Relaxed structures from a DFT study of a single Mo adatom on one layer of pseudomorphic Ta on Mo(110)

They can include metastable forms and reference structures, such as a clean host or a free molecule. Learned potentials proposed many of the starting structures, and made any amorphous part.

A clean slab (Mo48Ta16), relaxed in r2SCAN+rVV10 with the first 32 atoms held:
64
Lattice="10.8887 0 0 -3.6296 10.266 0 0 0 22.2" pbc="T T F"
Mo 0 0 2
Mo 2.722 0 2
Mo 5.444 0 2
Mo 8.166 0 2
Mo -0.907 2.567 2
Mo 1.815 2.567 2
Mo 4.537 2.567 2
Mo 7.259 2.567 2
Mo -1.815 5.133 2
Mo 0.907 5.133 2
Mo 3.63 5.133 2
Mo 6.352 5.133 2
Mo -2.722 7.7 2
Mo 0 7.7 2
Mo 2.722 7.7 2
Mo 5.444 7.7 2
Mo 0.907 1.283 4.223
Mo 3.63 1.283 4.223
Mo 6.352 1.283 4.223
Mo 9.074 1.283 4.223
Mo 0 3.85 4.223
Mo 2.722 3.85 4.223
Mo 5.444 3.85 4.223
Mo 8.166 3.85 4.223
Mo -0.907 6.416 4.223
Mo 1.815 6.416 4.223
Mo 4.537 6.416 4.223
Mo 7.259 6.416 4.223
Mo -1.815 8.983 4.223
Mo 0.907 8.983 4.223
Mo 3.63 8.983 4.223
Mo 6.352 8.983 4.223
Mo 0 0 6.435
Mo 2.722 0 6.435
Mo 5.444 0 6.435
Mo 8.166 0 6.435
Mo -0.907 2.567 6.435
Mo 1.815 2.567 6.435
Mo 4.537 2.567 6.435
Mo 7.259 2.567 6.435
Mo -1.815 5.133 6.435
Mo 0.907 5.133 6.435
Mo 3.63 5.133 6.435
Mo 6.352 5.133 6.435
Mo -2.722 7.7 6.435
Mo 0 7.7 6.435
Mo 2.722 7.7 6.435
Mo 5.444 7.7 6.435
Ta 0.907 1.283 8.687
Ta 3.63 1.283 8.687
Ta 6.352 1.283 8.687
Ta 9.074 1.283 8.687
Ta 0 3.85 8.687
Ta 2.722 3.85 8.687
Ta 5.444 3.85 8.687
Ta 8.166 3.85 8.687
Ta -0.907 6.416 8.687
Ta 1.815 6.416 8.687
Ta 4.537 6.416 8.687
Ta 7.259 6.416 8.687
Ta -1.815 8.983 8.687
Ta 0.907 8.983 8.687
Ta 3.63 8.983 8.687
Ta 6.352 8.983 8.687

A clean slab (Mo48Ta16), relaxed in PBEsol with the first 32 atoms held:
64
Lattice="10.8412 0 0 -3.6138 10.2212 0 0 0 22.1032" pbc="T T F"
Mo 0 0 1.991
Mo 2.71 0 1.991
Mo 5.421 0 1.991
Mo 8.131 0 1.991
Mo -0.903 2.555 1.991
Mo 1.807 2.555 1.991
Mo 4.517 2.555 1.991
Mo 7.228 2.555 1.991
Mo -1.807 5.111 1.991
Mo 0.903 5.111 1.991
Mo 3.614 5.111 1.991
Mo 6.324 5.111 1.991
Mo -2.71 7.666 1.991
Mo 0 7.666 1.991
Mo 2.71 7.666 1.991
Mo 5.421 7.666 1.991
Mo 0.903 1.278 4.204
Mo 3.614 1.278 4.204
Mo 6.324 1.278 4.204
Mo 9.034 1.278 4.204
Mo 0 3.833 4.204
Mo 2.71 3.833 4.204
Mo 5.421 3.833 4.204
Mo 8.131 3.833 4.204
Mo -0.903 6.388 4.204
Mo 1.807 6.388 4.204
Mo 4.517 6.388 4.204
Mo 7.228 6.388 4.204
Mo -1.807 8.944 4.204
Mo 0.903 8.944 4.204
Mo 3.614 8.944 4.204
Mo 6.324 8.944 4.204
Mo 0 0 6.405
Mo 2.71 0 6.405
Mo 5.421 0 6.405
Mo 8.131 0 6.405
Mo -0.903 2.555 6.405
Mo 1.807 2.555 6.405
Mo 4.517 2.555 6.405
Mo 7.228 2.555 6.405
Mo -1.807 5.111 6.405
Mo 0.903 5.111 6.405
Mo 3.614 5.111 6.405
Mo 6.324 5.111 6.405
Mo -2.71 7.666 6.405
Mo 0 7.666 6.405
Mo 2.71 7.666 6.405
Mo 5.421 7.666 6.405
Ta 0.903 1.278 8.645
Ta 3.614 1.278 8.645
Ta 6.324 1.278 8.645
Ta 9.034 1.278 8.645
Ta 0 3.833 8.645
Ta 2.71 3.833 8.645
Ta 5.421 3.833 8.645
Ta 8.131 3.833 8.645
Ta -0.903 6.388 8.645
Ta 1.807 6.388 8.645
Ta 4.517 6.388 8.645
Ta 7.228 6.388 8.645
Ta -1.807 8.944 8.645
Ta 0.903 8.944 8.645
Ta 3.614 8.944 8.645
Ta 6.324 8.944 8.645

A clean slab (Mo48Ta16), relaxed in RPBE with the first 32 atoms held:
64
Lattice="10.9981 0 0 -3.666 10.3691 0 0 0 22.4231" pbc="T T F"
Mo 0 0 2.02
Mo 2.75 0 2.02
Mo 5.499 0 2.02
Mo 8.249 0 2.02
Mo -0.916 2.592 2.02
Mo 1.833 2.592 2.02
Mo 4.583 2.592 2.02
Mo 7.332 2.592 2.02
Mo -1.833 5.185 2.02
Mo 0.917 5.185 2.02
Mo 3.666 5.185 2.02
Mo 6.416 5.185 2.02
Mo -2.749 7.777 2.02
Mo 0 7.777 2.02
Mo 2.75 7.777 2.02
Mo 5.499 7.777 2.02
Mo 0.916 1.296 4.265
Mo 3.666 1.296 4.265
Mo 6.416 1.296 4.265
Mo 9.165 1.296 4.265
Mo 0 3.888 4.265
Mo 2.75 3.888 4.265
Mo 5.499 3.888 4.265
Mo 8.249 3.888 4.265
Mo -0.916 6.481 4.265
Mo 1.833 6.481 4.265
Mo 4.583 6.481 4.265
Mo 7.332 6.481 4.265
Mo -1.833 9.073 4.265
Mo 0.916 9.073 4.265
Mo 3.666 9.073 4.265
Mo 6.416 9.073 4.265
Mo 0 0 6.499
Mo 2.75 0 6.499
Mo 5.499 0 6.499
Mo 8.249 0 6.499
Mo -0.916 2.592 6.499
Mo 1.833 2.592 6.499
Mo 4.583 2.592 6.499
Mo 7.332 2.592 6.499
Mo -1.833 5.185 6.499
Mo 0.917 5.185 6.499
Mo 3.666 5.185 6.499
Mo 6.416 5.185 6.499
Mo -2.749 7.777 6.499
Mo 0 7.777 6.499
Mo 2.75 7.777 6.499
Mo 5.499 7.777 6.499
Ta 0.916 1.296 8.772
Ta 3.666 1.296 8.772
Ta 6.416 1.296 8.772
Ta 9.165 1.296 8.772
Ta 0 3.888 8.772
Ta 2.75 3.888 8.772
Ta 5.499 3.888 8.772
Ta 8.249 3.888 8.772
Ta -0.916 6.481 8.772
Ta 1.833 6.481 8.772
Ta 4.583 6.481 8.772
Ta 7.332 6.481 8.772
Ta -1.833 9.073 8.772
Ta 0.916 9.073 8.772
Ta 3.666 9.073 8.772
Ta 6.416 9.073 8.772
